Trigonal MgZn2As2 from first principles

MgZn2As2 was modelled from MgZn2P2 (P-3m1; itself a constructed crystal) by replacing P by As.

Method
Our DFT code relaxed the cell in r2SCAN, with our DFT code's soft PAW datasets, plane waves to 500 eV, Gaussian smearing of 0.1 eV. That geometry also served for the hybrid HSE06 (our DFT code). A copy was also relaxed with PBEsol (our DFT code).

Computing times, on virtual CPUs of a shared AMD EPYC server
Method | k-points | One run
r2SCAN (our DFT code) | 11×11×6 | 59 s on 1 CPU
r2SCAN (VASP) | 11×11×6 | not given
PBEsol (our DFT code) | 11×11×6 | 26 s on 1 CPU
MS2 (GPAW) | 11×11×6 | not given
HLE17 (VASP) | 11×11×6 | not given
DD-RSH-CAM+SOC (our DFT code) | 6×6×3 | 2.8 min on 4 CPUs
HSE06 (our DFT code) | 10×10×6 | 41 s on 6 CPUs
One run is the wall time to compute the 5-atom cell from scratch, at fixed geometry with those k-points, plus any analysis of its bands, orbitals and charges, which differs between methods. One run of DD-RSH-CAM+SOC (our DFT code) leaves out the run for its permittivity.

For the thermal conductivity, force constants were fitted to randomly displaced supercells, with k-meshes of their own, for the phonons' Boltzmann equation with three-phonon, four-phonon and isotope scattering. The crystal is perfect, ordered and at its 0 K volume, and conduction and scattering by electrons are left out. With r2SCAN or PBEsol, half of about 90 measured crystals came within a fifth and nine in ten within a factor of 2, not counting the softest and most anharmonic, for which no value is given. Heat that tunnels between modes is added, by Wigner's formula. A random alloy can conduct several times less than an ordered one, and tens of times less if its masses differ widely.

Structure
{"space_group": "P-3m1 (No. 164)", "abc_angstrom": [4.051, 4.051, 6.688], "angles": [90, 90, 120], "sites": [["Mg", "1a", 0, 0, 0], ["As", "2d", 0.6667, 0.3333, 0.2395], ["Zn", "2d", 0.3333, 0.6667, 0.3732]]}

Stability
At 0 K, r2SCAN finds no imaginary vibration at the zone centre.

Properties
Method | Band gap (eV) | Formation energy (eV/atom) | Volume per atom (Å³) | Mean lattice thermal conductivity at 300 K (W/(m K))
r2SCAN | 0.49 | −0.435 | 19.01 | 2.48
HSE06 | 0.68 | n/a | n/a | n/a
PBEsol | 0.00 | −0.313 | 18.74 | n/a

In r2SCAN the gap is indirect; the valence edge is mainly As p; the conduction edge is mainly Mg s and Zn s. In VASP, r2SCAN gives a mean lattice thermal conductivity at 300 K of 2.24 W/(m K). The cohesive energies that follow leave out zero-point motion and spin-orbit coupling. Auxiliary-field quantum Monte Carlo (AFQMC, in our DFT code with VASP) gives a cohesive energy of 2.38 ± 0.11 eV/atom at the r2SCAN geometry, while PBEsol gives 2.65, r2SCAN gives 2.51, Hartree-Fock gives 1.10 and the RPA on Hartree-Fock's orbitals gives 2.16.